Relaxed surfaces of YNiSn3 (Pbcm)

Miller indices refer to the conventional cell with roughly a = 12.4 Å, b = 6.1 Å, c = 6.0 Å. A slab's termination, or an adsorbate's site, needn't be the most stable one. Unless it was free, the lattice is the bulk crystal's, which may come from another functional.

A (100) slab (4 Ni, 12 Sn and 4 Y atoms), relaxed in r2SCAN with the first 8 atoms held:
20
Lattice="5.9688 0 0 0 6.0656 0 0 0 25.2869" pbc="T T F"
Sn 1.492 3.135 11.187
Sn 4.477 5.963 11.187
Ni 0 1.516 12.572
Ni 2.984 1.516 12.572
Sn 4.477 3.577 13.255
Sn 1.492 5.521 13.255
Sn 4.477 0.544 14.535
Sn 1.492 2.488 14.535
Sn 0 1.516 7.483
Sn 2.984 1.516 7.483
Sn 0 4.549 7.725
Sn 2.984 4.549 7.725
Y 1.492 0.098 10.161
Y 4.477 2.935 10.161
Ni 0 4.549 15.291
Ni 2.984 4.549 15.291
Sn 1.492 0.137 16.795
Sn 4.477 2.896 16.795
Y 1.492 3.164 17.491
Y 4.477 5.934 17.491

A (110) slab (8 Ni, 24 Sn and 8 Y atoms), relaxed in r2SCAN:
40
Lattice="5.9688 0 0 0 13.8606 0 0 0 25.7894" pbc="T T F"
Sn 4.477 4.844 7.83
Sn 4.477 1.918 8.439
Sn 4.477 7.81 8.816
Y 1.492 8.953 8.848
Sn 0.012 11.972 8.78
Sn 2.972 11.972 8.78
Y 1.492 1.113 9.148
Sn 1.492 5.808 9.254
Ni 0.102 3.635 9.583
Ni 2.883 3.635 9.583
Sn 4.477 5.294 10.887
Ni 0.062 7.451 10.934
Ni 2.922 7.451 10.934
Y 4.477 10.159 11.053
Sn 0.006 13.157 11.47
Sn 2.978 13.157 11.47
Y 4.477 2.176 11.747
Sn 1.492 3.113 11.665
Sn 1.492 9.413 11.896
Sn 1.492 6.114 12.689
Sn 4.477 7.747 13.101
Sn 4.477 4.447 13.894
Y 1.492 11.684 14.043
Sn 4.477 10.748 14.125
Sn 2.991 0.704 14.319
Sn 5.963 0.704 14.319
Y 1.492 3.702 14.736
Ni 3.046 6.409 14.855
Ni 5.907 6.409 14.855
Sn 1.492 8.566 14.902
Ni 3.086 10.226 16.206
Ni 5.867 10.226 16.206
Sn 4.477 8.053 16.535
Y 4.477 12.747 16.642
Y 4.477 4.907 16.941
Sn 2.996 1.888 17.009
Sn 5.957 1.888 17.009
Sn 1.492 6.051 16.973
Sn 1.492 11.943 17.351
Sn 1.492 9.017 17.959

A (101) slab (8 Ni, 24 Sn and 8 Y atoms), relaxed in r2SCAN:
40
Lattice="6.0656 0 0 0 13.8185 0 0 0 25.5132" pbc="T T F"
Sn 2.447 10.389 8.011
Sn 5.285 1.617 8.307
Y 2.75 5.711 8.447
Ni 1.5 8.179 8.571
Sn 0.012 12.427 8.619
Sn 1.965 2.618 8.656
Sn 5.79 6.443 8.738
Y 2.994 13.342 8.992
Ni 4.458 10.805 9.639
Sn 3.645 8.297 9.932
Sn 0.451 9.432 10.487
Ni 1.439 6.956 10.832
Y 0.045 4.177 10.958
Sn 4.56 1.351 11.236
Sn 1.531 1.221 11.279
Sn 3.12 5.072 11.445
Sn 2.809 11.308 11.44
Y 5.933 12.237 11.843
Ni 4.492 9.422 12.188
Sn 5.411 6.953 12.48
Sn 2.378 8.154 13.033
Ni 1.459 5.686 13.325
Y 2.9 2.87 13.67
Sn 5.841 3.8 14.073
Sn 0.088 10.036 14.069
Sn 4.564 0.068 14.234
Sn 1.527 13.757 14.278
Y 3.078 10.931 14.555
Ni 4.472 8.152 14.681
Sn 3.484 5.675 15.026
Sn 0.612 6.811 15.581
Ni 1.425 4.303 15.874
Y 6.027 1.765 16.521
Sn 2.757 8.664 16.776
Sn 3.045 2.68 16.894
Ni 4.533 6.928 16.942
Sn 4.998 12.489 16.857
Y 5.783 9.396 17.066
Sn 2.252 13.491 17.206
Sn 5.48 4.718 17.502

A (201) slab (12 Ni, 36 Sn and 12 Y atoms), relaxed in r2SCAN with the first 22 atoms held:
60
Lattice="6.0656 0 0 0 17.2578 0 0 0 28.2126" pbc="T T F"
Sn 1.516 6.183 11.942
Sn 4.549 6.203 11.96
Y 0.065 9.023 12.596
Sn 3.577 13.327 12.586
Sn 0.102 0.552 12.746
Ni 4.549 15.777 12.866
Ni 1.516 11.802 13.191
Sn 3.135 9.77 13.311
Y 3.098 1.299 13.462
Sn 0.544 14.252 13.472
Sn 1.516 4.119 14.097
Sn 4.549 4.139 14.116
Sn 5.521 11.263 14.741
Y 2.968 6.959 14.751
Sn 2.93 15.745 14.902
Ni 4.549 13.713 15.021
Ni 1.516 9.738 15.347
Sn 5.963 7.706 15.466
Sn 2.488 12.188 15.627
Y 6.001 16.492 15.617
Sn 1.516 2.055 16.252
Sn 4.549 2.074 16.271
Sn 0.184 3.951 8.017
Sn 3.315 0.157 8.365
Y 0.185 13.123 8.461
Sn 3.199 13.836 8.796
Ni 4.588 2.349 8.893
Sn 5.715 6.654 9.148
Sn 5.855 9.955 9.083
Ni 1.533 15.719 9.125
Sn 0.41 0.767 9.238
Y 2.95 5.131 9.163
Sn 2.131 8.163 9.713
Y 2.885 11.103 10.413
Sn 5.399 15.343 10.428
Sn 2.716 2.412 10.534
Ni 4.446 0.493 10.884
Ni 1.522 13.828 10.972
Y 5.903 3.338 11.25
Sn 5.904 11.867 11.278
Sn 2.436 16.229 11.446
Sn 3.63 9.286 16.766
Sn 0.162 13.649 16.935
Y 0.163 4.919 16.963
Ni 4.544 11.687 17.241
Ni 1.619 7.764 17.329
Sn 3.35 5.846 17.678
Sn 0.667 10.172 17.785
Y 3.18 14.412 17.8
Sn 3.935 0.094 18.499
Y 3.115 3.126 19.05
Sn 5.655 7.49 18.974
Sn 0.351 1.604 19.065
Ni 4.533 9.796 19.088
Sn 0.211 15.56 19.129
Ni 1.478 5.908 19.319
Sn 2.866 11.679 19.417
Sn 2.751 8.1 19.848
Y 5.881 12.392 19.752
Sn 5.882 4.307 20.196

A (411) slab (20 Ni, 60 Sn and 20 Y atoms), relaxed in r2SCAN:
100
Lattice="8.5099 0 0 -0.2738 21.0932 0 0 0 26.9912" pbc="T T F"
Sn 4.521 18.799 7.975
Sn 0.872 8.495 8.212
Sn 5.004 13.367 8.158
Sn 5.217 8.48 8.258
Sn 0.994 13.138 8.258
Ni 0.505 20.529 8.259
Sn 3.16 0.219 8.432
Sn 7.036 0.35 8.386
Ni 0.696 15.618 8.416
Y 0.973 2.456 8.498
Y 5.088 2.654 8.467
Sn 5.232 5.716 8.522
Sn 6.766 16.413 8.454
Sn 0.973 5.671 8.555
Y 7.202 10.981 8.606
Sn 0.884 18.121 8.617
Y 3.104 10.837 8.717
Sn 3.211 15.815 8.796
Ni 6.911 19.003 9.029
Ni 7.256 14.008 9.297
Ni 5.026 17.357 10.15
Sn 7.354 4.348 10.168
Sn 3.104 4.414 10.213
Ni 5.202 12.382 10.567
Sn 0.834 9.975 10.725
Y 3.021 7.546 10.839
Sn 5.258 9.829 10.847
Y 5.006 20.444 10.85
Y 0.758 20.504 10.826
Y 7.406 7.441 10.929
Sn 2.652 13.098 10.871
Sn 0.351 15.483 10.878
Sn 5.416 14.91 11.135
Sn 2.816 18.135 11.148
Sn 7.656 12.485 11.379
Sn 7.221 18.068 11.378
Sn 1.046 2.621 11.622
Sn 5.266 2.566 11.58
Ni 2.897 15.579 11.586
Ni 3.05 10.694 11.859
Sn 7.432 0.871 12.83
Ni 0.849 13.875 12.825
Sn 3.167 0.852 12.856
Sn 5.197 6.445 12.948
Ni 0.926 8.924 13.037
Sn 1.081 6.324 13.08
Sn 4.782 12.184 13.231
Sn 6.921 9.597 13.326
Y 4.996 17.066 13.392
Y 7.339 4.077 13.489
Y 0.897 17.017 13.502
Y 3.24 4.027 13.599
Sn 1.315 11.496 13.665
Sn 3.454 8.909 13.76
Sn 7.155 14.769 13.911
Ni 7.31 12.17 13.954
Sn 3.039 14.649 14.043
Sn 5.069 20.241 14.135
Ni 7.387 7.218 14.167
Sn 0.804 20.222 14.161
Ni 5.186 10.4 15.132
Ni 5.339 5.514 15.405
Sn 2.971 18.527 15.411
Sn 7.19 18.472 15.369
Sn 1.016 3.025 15.613
Sn 0.58 8.608 15.612
Sn 5.42 2.959 15.843
Sn 2.82 6.183 15.856
Y 3.23 0.649 16.142
Sn 7.886 5.61 16.114
Sn 5.584 7.995 16.12
Sn 2.978 11.264 16.144
Y 0.83 13.653 16.062
Y 7.478 0.589 16.165
Y 5.215 13.547 16.152
Sn 7.402 11.118 16.266
Ni 3.034 8.712 16.425
Ni 3.21 3.736 16.841
Sn 0.882 16.745 16.823
Sn 5.132 16.679 16.778
Ni 0.981 7.086 17.695
Ni 1.325 2.09 17.962
Sn 5.025 5.279 18.195
Y 5.132 10.256 18.274
Sn 7.352 2.972 18.374
Y 1.034 10.112 18.385
Sn 7.263 15.423 18.436
Sn 1.471 4.681 18.538
Sn 3.004 15.377 18.469
Y 3.148 18.439 18.525
Y 7.263 18.637 18.493
Ni 7.54 5.475 18.576
Sn 1.2 20.743 18.605
Sn 5.076 20.874 18.559
Ni 7.731 0.564 18.732
Sn 7.242 7.955 18.734
Sn 3.019 12.613 18.733
Sn 3.232 7.726 18.834
Sn 7.364 12.599 18.779
Sn 3.715 2.294 19.016

A (301) slab (16 Ni, 48 Sn and 16 Y atoms), relaxed in r2SCAN with the first 36 atoms held:
80
Lattice="6.0656 0 0 0 21.8166 0 0 0 29.9668" pbc="T T F"
Sn 5.521 16.666 11.9
Y 3.098 2.252 12.088
Ni 1.516 15.052 12.193
Ni 4.549 19.012 12.659
Y 0.065 9.995 12.765
Sn 2.93 21.028 12.944
Sn 2.488 17.398 12.952
Sn 1.516 4.891 13.267
Sn 4.549 4.907 13.29
Sn 3.135 10.586 13.613
Sn 3.577 14.217 13.605
Y 6.001 21.619 13.792
Ni 1.516 12.602 13.898
Ni 4.549 16.563 14.364
Y 2.968 7.546 14.469
Sn 0.102 18.579 14.648
Sn 0.544 14.948 14.657
Sn 1.516 2.442 14.972
Sn 4.549 2.457 14.994
Sn 5.963 8.137 15.318
Sn 5.521 11.767 15.31
Y 3.098 19.17 15.497
Ni 1.516 10.153 15.603
Ni 4.549 14.113 16.069
Y 0.065 5.096 16.174
Sn 2.488 12.499 16.361
Sn 2.93 16.129 16.353
Sn 4.549 0.008 16.699
Sn 1.516 21.809 16.677
Sn 3.135 5.687 17.023
Sn 3.577 9.318 17.015
Y 6.001 16.72 17.202
Ni 1.516 7.703 17.308
Ni 4.549 11.664 17.774
Y 2.968 2.647 17.879
Sn 0.544 10.049 18.066
Y 2.817 17.402 7.874
Sn 5.878 17.81 8.321
Sn 5.764 21.483 8.594
Sn 2.744 3.385 8.972
Ni 1.486 19.635 8.988
Y 0.092 14.819 9.447
Ni 4.456 1.701 9.538
Sn 2.581 0.075 9.591
Sn 5.863 11.585 9.697
Sn 3.138 15.309 10.111
Sn 3.696 19.034 10.229
Y 0.006 4.392 10.344
Ni 1.53 17.38 10.422
Sn 3.251 5.796 10.636
Y 2.848 12.309 10.966
Sn 0.266 1.474 11.146
Ni 4.647 21.303 11.1
Sn 3.268 8.993 11.184
Sn 0.607 19.701 11.371
Sn 0.791 7.254 11.481
Sn 5.893 13.103 12.056
Sn 0.121 13.619 18.002
Sn 5.342 19.483 18.474
Sn 5.461 7.007 18.597
Sn 5.806 3.424 18.813
Sn 2.879 17.753 18.768
Ni 1.42 5.411 18.864
Y 3.151 14.427 19.117
Sn 2.856 20.929 19.326
Ni 4.541 9.304 19.534
Y 0.021 0.516 19.634
Sn 2.869 11.291 19.606
Sn 2.366 7.68 19.781
Sn 0.12 15.416 20.23
Ni 1.607 3.193 20.433
Sn 3.482 4.816 20.366
Y 5.938 11.874 20.648
Sn 3.343 1.531 20.999
Ni 4.575 7.053 20.969
Sn 0.3 5.23 21.38
Sn 0.138 8.862 21.652
Y 3.193 9.492 22.135
Sn 2.752 12.703 22.122
Sn 4.885 14.47 22.555
